Relaxed point defects in MgBaIn (P4/nmm)

Each is one defect in a periodic cell, named by the atoms that it adds and removes. Nearby atoms may have rearranged, and its site needn't be the most stable one. Unless it was free, the lattice is the bulk crystal's, which may come from another functional.

One interstitial H atom (Ba4HIn4Mg4), relaxed in r2SCAN with the lattice free:
13
Lattice="-4.965 -4.965 0.0002 -9.93 0 0.0002 24.8249 -0.0001 -8.3933" pbc="T T T"
Mg 13.673 -3.764 -8.384
Mg 18.638 -3.764 -8.384
Mg 16.155 -1.282 -8.361
In 11.191 -3.824 -6.714
In 16.156 -3.704 -6.714
Ba 8.876 -1.282 -5.506
Ba 13.505 -1.282 -5.507
H 1.261 -1.282 -4.187
Ba -3.704 -3.932 -2.867
Ba 1.261 -3.596 -2.868
In -6.127 -1.282 -1.66
In -1.282 -1.282 -1.66
Mg -3.704 -1.282 -0.014
